Relaxed structures: Cs2PdS2

In Cs2PdS2, one S atom in 14 was replaced by P or Cl. All runs used one cell of 35 atoms, in which the atoms and the lattice relaxed.

Cs2PdS2 (Immm), relaxed in r2SCAN+D3(BJ)-ATM:
{"group": "Immm", "cell": {"a": 3.704, "b": 7.498, "c": 10.386}, "sites": [["Cs", "4i", 0, 0, 0.3098], ["Pd", "2b", 0, 0.5, 0.5], ["S", "4g", 0, 0.203, 0]]}

P substituting for S in Cs2PdS2 (Immm), 1 in 14, spin-polarized, relaxed in HSE06:
35
Lattice="0 0 -10.4702 -7.4446 7.5828 0 9.3062 3.7918 5.2351" pbc="T T T"
Cs -1.875 3.792 -8.48
Cs 0.002 0.007 -7.216
Cs -3.698 7.61 -7.221
Cs 0.007 7.586 -7.224
S -1.78 2.226 -5.235
S 1.881 2.282 -5.235
S 5.59 2.282 -5.235
Pd 0.019 3.794 -5.235
Pd 3.733 3.795 -5.235
Pd 7.447 3.794 -5.235
S -1.834 5.324 -5.235
S 1.875 5.31 -5.235
S 5.591 5.305 -5.235
S 1.862 9.867 -5.235
Cs 0.002 0.007 -3.255
Cs 3.723 7.554 -3.33
Cs -3.698 7.61 -3.249
Cs 0.007 7.586 -3.247
Cs -1.875 3.792 -1.99
Cs 1.84 3.805 -1.974
Cs 5.587 3.807 -1.968
S -0.009 1.521 0
S 3.705 1.537 0
S -0.084 6.026 0
S -3.743 6.084 0
S 3.719 6.141 0
Pd -5.594 7.596 0
Pd -1.882 7.596 0
Pd 1.852 7.575 0
Pd 5.593 7.57 0
P 3.726 8.928 0
S -0.027 9.12 0
Cs 1.84 3.805 1.974
Cs 5.587 3.807 1.968
Cs 3.723 7.554 3.33

P substituting for S in Cs2PdS2 (Immm), 1 in 14, spin-polarized, relaxed in PBEsol:
35
Lattice="0 0 -10.291 -7.4168 7.3591 0 9.2701 3.6786 5.1455" pbc="T T T"
Cs -1.87 3.675 -8.331
Cs -3.687 7.365 -7.094
Cs 0.008 7.371 -7.103
S -1.777 2.145 -5.146
S 1.872 2.19 -5.146
Pd -3.686 3.668 -5.146
Pd 0.019 3.681 -5.146
Pd 3.717 3.681 -5.146
Pd 7.418 3.68 -5.146
S -1.815 5.19 -5.146
S 1.865 5.169 -5.146
S 5.568 5.166 -5.146
S -1.849 9.553 -5.146
S 1.854 9.555 -5.146
Cs 3.708 7.335 -3.262
Cs -3.687 7.365 -3.197
Cs 0.008 7.371 -3.188
Cs -1.87 3.675 -1.96
Cs 1.834 3.694 -1.944
Cs 5.561 3.704 -1.938
Cs 1.86 11.024 -1.947
S -0.008 1.495 0
S 3.691 1.51 0
S -0.08 5.837 0
S -3.726 5.883 0
S 3.703 5.946 0
Pd -5.572 7.37 0
Pd -1.876 7.376 0
Pd 1.831 7.356 0
P 3.713 8.692 0
S -0.039 8.878 0
Cs 1.834 3.694 1.944
Cs 5.561 3.704 1.938
Cs 1.86 11.024 1.947
Cs 3.708 7.335 3.262

P substituting for S in Cs2PdS2 (Immm), 1 in 14, spin-polarized, relaxed in r2SCAN:
35
Lattice="0 0 -10.46 -7.4617 7.5653 0 9.3271 3.7826 5.23" pbc="T T T"
Cs -1.879 3.781 -8.461
Cs 0.004 0.001 -7.221
Cs -3.709 7.586 -7.224
Cs 0.007 7.572 -7.227
S -1.791 2.213 -5.23
S 1.882 2.263 -5.23
Pd 0.015 3.785 -5.23
Pd 3.739 3.785 -5.23
Pd 7.464 3.783 -5.23
S -1.838 5.326 -5.23
S 1.875 5.308 -5.23
S 5.604 5.303 -5.23
S -1.859 9.829 -5.23
S 1.867 9.83 -5.23
Cs 3.731 7.535 -3.313
Cs 0.004 0.001 -3.239
Cs -3.709 7.586 -3.236
Cs 0.007 7.572 -3.233
Cs -1.879 3.781 -1.999
Cs 1.846 3.796 -1.983
Cs 5.597 3.8 -1.978
S -0.008 1.529 0
S 3.715 1.545 0
S -0.078 6.005 0
S -3.748 6.057 0
S 3.727 6.107 0
Pd -5.604 7.577 0
Pd -1.883 7.581 0
Pd 1.86 7.566 0
Pd 5.601 7.559 0
P 3.735 8.923 0
S -0.027 9.114 0
Cs 1.846 3.796 1.983
Cs 5.597 3.8 1.978
Cs 3.731 7.535 3.313

P substituting for S in Cs2PdS2 (Immm), 1 in 14, spin-polarized, relaxed in r2SCAN+D3(BJ)-ATM:
35
Lattice="0 0 -10.3981 -7.436 7.5018 0 9.2949 3.7508 5.199" pbc="T T T"
Cs -1.873 3.748 -8.409
Cs -7.431 7.501 -7.179
Cs -3.697 7.52 -7.182
Cs 0.007 7.509 -7.186
S -1.787 2.184 -5.199
S 1.875 2.232 -5.199
Pd -3.713 3.746 -5.199
Pd 0.014 3.753 -5.199
Pd 3.726 3.752 -5.199
Pd 7.439 3.751 -5.199
S -1.832 5.292 -5.199
S 1.868 5.274 -5.199
S 5.585 5.269 -5.199
S -1.853 9.734 -5.199
S 1.861 9.735 -5.199
Cs 3.719 7.473 -3.288
Cs -7.431 7.501 -3.219
Cs -3.697 7.52 -3.216
Cs 0.007 7.509 -3.213
Cs -1.873 3.748 -1.989
Cs 1.84 3.765 -1.973
Cs 5.577 3.77 -1.969
S -0.007 1.527 0
S 3.703 1.543 0
S -0.076 5.945 0
S -3.734 5.994 0
S 3.714 6.044 0
Pd -5.584 7.513 0
Pd -1.876 7.518 0
Pd 1.853 7.504 0
P 3.722 8.864 0
S -0.027 9.05 0
Cs 1.84 3.765 1.973
Cs 5.577 3.77 1.969
Cs 3.719 7.473 3.288

Cl substituting for S in Cs2PdS2 (Immm), 1 in 14, spin-polarized, relaxed in HSE06:
35
Lattice="0 0 -10.4335 -7.5212 7.6442 0 9.3444 3.7656 5.2167" pbc="T T T"
Cs -1.879 3.808 -8.429
Cs -0.023 0.074 -7.25
Cs -3.747 7.632 -7.187
Cs -0.018 7.603 -7.151
S -1.692 2.179 -5.217
S 1.933 2.271 -5.217
S 5.626 2.268 -5.217
Pd 0.071 3.774 -5.217
Pd 3.776 3.789 -5.217
Pd 7.485 3.771 -5.217
S -1.798 5.298 -5.217
S 1.921 5.31 -5.217
S 5.636 5.301 -5.217
S 1.822 9.886 -5.217
Cs -0.018 7.603 -3.282
Cs -0.023 0.074 -3.183
Cs -3.747 7.632 -3.246
Cs 3.725 7.571 -3.218
Cs -1.879 3.808 -2.005
Cs 1.852 3.789 -1.97
Cs 5.583 3.846 -1.942
S 0.007 1.514 0
S -3.818 6.086 0
S -0.069 6.115 0
S 3.596 6.093 0
Pd 5.708 7.421 0
Pd -5.663 7.624 0
Pd -1.964 7.592 0
Pd 1.695 7.616 0
S -3.798 9.121 0
S -0.132 9.109 0
Cl 3.429 9.359 0
Cs 5.583 3.846 1.942
Cs 1.852 3.789 1.97
Cs 3.725 7.571 3.218

Cl substituting for S in Cs2PdS2 (Immm), 1 in 14, spin-polarized, relaxed in PBEsol:
35
Lattice="0 0 -10.2503 -7.43 7.3831 0 9.286 3.6902 5.1252" pbc="T T T"
Cs -1.863 3.682 -8.307
Cs -0.021 0.026 -7.09
Cs -3.678 7.43 -7.081
Cs 0.013 7.38 -7.062
S -1.793 2.171 -5.125
S 1.88 2.185 -5.125
Pd -3.619 3.638 -5.125
Pd 0.035 3.675 -5.125
Pd 3.732 3.679 -5.125
Pd 7.43 3.688 -5.125
S -1.804 5.184 -5.125
S 1.883 5.171 -5.125
S 5.575 5.177 -5.125
S -1.843 9.58 -5.125
S 1.852 9.574 -5.125
Cs -0.021 0.026 -3.16
Cs -3.678 7.43 -3.169
Cs 0.013 7.38 -3.188
Cs 3.715 7.359 -3.159
Cs -1.863 3.682 -1.944
Cs 1.85 3.704 -1.924
Cs 5.553 3.709 -1.923
S -0.005 1.489 0
S 3.694 1.479 0
S -3.745 5.876 0
S -0.061 5.865 0
S 3.705 5.889 0
Pd 1.756 7.338 0
Pd -5.588 7.374 0
Pd -1.894 7.362 0
S -0.061 8.877 0
Cl 3.711 9.014 0
Cs 1.85 3.704 1.924
Cs 5.553 3.709 1.923
Cs 3.715 7.359 3.159

Cl substituting for S in Cs2PdS2 (Immm), 1 in 14, spin-polarized, relaxed in r2SCAN (doubtful: the cell's symmetry or starting geometry may have kept it from a lower structure):
35
Lattice="0 0 -10.4132 -7.4883 7.5873 0 9.3563 3.7896 5.2066" pbc="T T T"
Cs -1.878 3.778 -8.43
Cs -0.018 0.024 -7.209
Cs -3.708 7.631 -7.198
Cs 0.011 7.58 -7.179
S -1.784 2.228 -5.207
S 1.903 2.253 -5.207
Pd -3.628 3.718 -5.207
Pd 0.048 3.775 -5.207
Pd 3.764 3.782 -5.207
Pd 7.486 3.789 -5.207
S -1.803 5.315 -5.207
S 1.906 5.307 -5.207
S 5.618 5.313 -5.207
S 1.861 9.845 -5.207
S -1.857 9.853 -5.207
Cs -0.018 0.024 -3.204
Cs -3.708 7.631 -3.215
Cs 0.011 7.58 -3.234
Cs 3.743 7.572 -3.197
Cs -1.878 3.778 -1.983
Cs 1.862 3.809 -1.962
Cs 5.594 3.814 -1.959
S -0.005 1.522 0
S 3.715 1.509 0
S -3.782 6.044 0
S -0.08 6.028 0
S 3.727 6.063 0
Pd 1.749 7.524 0
Pd -5.636 7.577 0
Pd -1.922 7.563 0
S -0.077 9.108 0
Cl 3.73 9.294 0
Cs 1.862 3.809 1.962
Cs 5.594 3.814 1.959
Cs 3.743 7.572 3.197

Cl substituting for S in Cs2PdS2 (Immm), 1 in 14, spin-polarized, relaxed in r2SCAN+D3(BJ)-ATM:
35
Lattice="0 0 -10.3575 -7.4864 7.5433 0 9.3198 3.7343 5.1787" pbc="T T T"
Cs -1.87 3.761 -8.368
Cs -0.022 0.043 -7.195
Cs -3.728 7.536 -7.146
Cs -0.01 7.518 -7.124
S -1.728 2.158 -5.179
S 1.906 2.221 -5.179
Pd 0.051 3.739 -5.179
Pd 3.753 3.748 -5.179
Pd 7.46 3.738 -5.179
S -1.813 5.27 -5.179
S 1.902 5.279 -5.179
S 5.608 5.273 -5.179
S 1.834 9.747 -5.179
S -1.881 9.767 -5.179
Cs -0.022 0.043 -3.162
Cs -3.728 7.536 -3.211
Cs -0.01 7.518 -3.234
Cs 3.722 7.502 -3.175
Cs 1.849 3.746 -1.968
Cs -1.87 3.761 -1.99
Cs 5.567 3.797 -1.946
S 0.003 1.521 0
S 3.717 1.493 0
S -3.781 5.989 0
S -0.049 6.007 0
S 3.632 5.997 0
Pd 5.683 7.363 0
Pd -5.63 7.528 0
Pd -1.928 7.505 0
Pd 1.725 7.513 0
S -0.1 9.047 0
Cl 3.529 9.24 0
Cs 5.567 3.797 1.946
Cs 1.849 3.746 1.968
Cs 3.722 7.502 3.175
